Relaxed crystal structures

Cu3Al (I4/mmm), relaxed in r2SCAN:
{"group": "I4/mmm", "cell": {"a": 3.622, "c": 7.348}, "sites": [["Cu", "2a", 0, 0, 0], ["Cu", "4d", 0, 0.5, 0.25], ["Al", "2b", 0, 0, 0.5]]}

CuAl (Pm-3m), relaxed in r2SCAN:
{"group": "Pm-3m", "cell": {"a": 2.956}, "sites": [["Cu", "1a", 0, 0, 0], ["Al", "1b", 0.5, 0.5, 0.5]]}

Cu3Al (Pm-3m), relaxed in PBEsol:
{"group": "Pm-3m", "cell": {"a": 3.631}, "sites": [["Al", "1a", 0, 0, 0], ["Cu", "3c", 0, 0.5, 0.5]]}

Cu7Al (Fm-3m), relaxed in r2SCAN:
{"group": "Fm-3m", "cell": {"a": 7.222}, "sites": [["Al", "4a", 0, 0, 0], ["Cu", "4b", 0.5, 0.5, 0.5], ["Cu", "24d", 0, 0.25, 0.25]]}
